Relaxed surfaces of GaNi3Sb (P-6m2)

Miller indices refer to the conventional cell with roughly a = 4.0 Å, c = 5.1 Å. A slab's termination, or an adsorbate's site, needn't be the most stable one. Unless it was free, the lattice is the bulk crystal's, which may come from another functional.

A (11-20) slab (5 Ga, 15 Ni and 5 Sb atoms), relaxed in r2SCAN:
25
Lattice="5.0632 0 0 0 6.8842 0 0 0 22.2292" pbc="T T F"
Sb 2.532 2.207 7.057
Ni 0 2.373 7.051
Ga 0 4.723 7.06
Ni 1.221 0.055 7.357
Ni 3.842 0.055 7.357
Ga 0 1.178 9.106
Ni 1.257 3.397 9.105
Ni 3.806 3.397 9.105
Sb 2.532 5.682 9.129
Ni 0 5.706 9.171
Ni 0 2.253 11.115
Sb 2.532 2.277 11.115
Ga 0 4.525 11.115
Ni 1.259 6.86 11.115
Ni 3.805 6.86 11.115
Ga 0 1.178 13.124
Ni 1.257 3.397 13.124
Ni 3.806 3.397 13.124
Ni 0 5.706 13.058
Sb 2.532 5.682 13.101
Ni 1.221 0.055 14.872
Ni 3.842 0.055 14.872
Sb 2.532 2.207 15.172
Ni 0 2.373 15.178
Ga 0 4.723 15.169

A (11-20) slab with H added as an adsorbate (10 Ga, 1 H, 30 Ni and 10 Sb atoms), relaxed in r2SCAN with the first 30 atoms held:
51
Lattice="5.0632 6.8842 0 -5.0632 6.8842 0 0 0 22.2292" pbc="T T F"
Ni 0 2.373 5.801
Ga 0 4.723 5.81
Sb -2.532 9.091 5.807
Sb 2.532 9.091 5.807
Ni 0 9.257 5.801
Ga 0 11.607 5.81
Ni -3.842 6.939 6.107
Ni -1.221 6.939 6.107
Ni 1.221 6.939 6.107
Ni 3.842 6.939 6.107
Ga 0 1.178 7.856
Ni -1.257 3.397 7.855
Ni 1.257 3.397 7.855
Sb -2.532 5.682 7.879
Ni 0 5.706 7.921
Sb 2.532 5.682 7.879
Ga 0 8.062 7.856
Ni -1.257 10.281 7.855
Ni 1.257 10.281 7.855
Ni 0 12.59 7.921
Ni 0 2.253 9.865
Ga 0 4.525 9.865
Ni -3.805 6.86 9.865
Ni -1.259 6.86 9.865
Ni 1.259 6.86 9.865
Ni 3.805 6.86 9.865
Ni 0 9.137 9.865
Sb -2.532 9.161 9.865
Sb 2.532 9.161 9.865
Ga 0 11.409 9.865
Ni 0 5.706 11.802
Ni 0 12.599 11.803
Ga 0 1.182 11.874
Ni -1.258 3.395 11.89
Ni 1.258 3.395 11.89
Sb -2.538 5.693 11.876
Sb 2.538 5.693 11.876
Ga 0 8.064 11.871
Ni -1.254 10.295 11.854
Ni 1.254 10.295 11.854
Ni -1.217 6.951 13.626
Ni 1.217 6.951 13.627
Ni -3.838 6.957 13.679
Ni 3.838 6.957 13.679
Ga 0 4.715 13.908
Sb -2.51 9.123 13.9
Sb 2.51 9.123 13.9
Ni 0 9.254 13.926
Ga 0 11.589 13.896
Ni 0 2.348 13.976
H 0 0.756 14.608

A (11-20) slab with H added as an adsorbate (10 Ga, 1 H, 30 Ni and 10 Sb atoms), relaxed in r2SCAN with the first 30 atoms held:
51
Lattice="5.0632 6.8842 0 -5.0632 6.8842 0 0 0 22.2292" pbc="T T F"
Ni 0 2.373 5.801
Ga 0 4.723 5.81
Sb -2.532 9.091 5.807
Sb 2.532 9.091 5.807
Ni 0 9.257 5.801
Ga 0 11.607 5.81
Ni -3.842 6.939 6.107
Ni -1.221 6.939 6.107
Ni 1.221 6.939 6.107
Ni 3.842 6.939 6.107
Ga 0 1.178 7.856
Ni -1.257 3.397 7.855
Ni 1.257 3.397 7.855
Sb -2.532 5.682 7.879
Ni 0 5.706 7.921
Sb 2.532 5.682 7.879
Ga 0 8.062 7.856
Ni -1.257 10.281 7.855
Ni 1.257 10.281 7.855
Ni 0 12.59 7.921
Ni 0 2.253 9.865
Ga 0 4.525 9.865
Ni -3.805 6.86 9.865
Ni -1.259 6.86 9.865
Ni 1.259 6.86 9.865
Ni 3.805 6.86 9.865
Ni 0 9.137 9.865
Sb -2.532 9.161 9.865
Sb 2.532 9.161 9.865
Ga 0 11.409 9.865
Ni 0.016 5.708 11.81
Sb 2.532 5.665 11.798
Ni -0.016 12.592 11.81
Ga -0.039 1.172 11.882
Ni -1.257 3.418 11.858
Ni 1.257 3.399 11.873
Sb -2.532 5.696 11.855
Ga 0.038 8.056 11.882
Ni -1.257 10.283 11.873
Ni 1.257 10.302 11.858
Ni -3.862 6.945 13.613
Ni -1.201 6.945 13.613
Ni 1.269 6.866 13.709
Ni 3.793 6.866 13.708
Ni -0.016 2.369 13.91
Ga 0.007 4.717 13.929
Sb -2.533 9.081 13.901
Sb 2.531 9.141 13.902
Ni 0.014 9.254 13.909
Ga -0.004 11.602 13.928
H 2.531 6.287 14.518
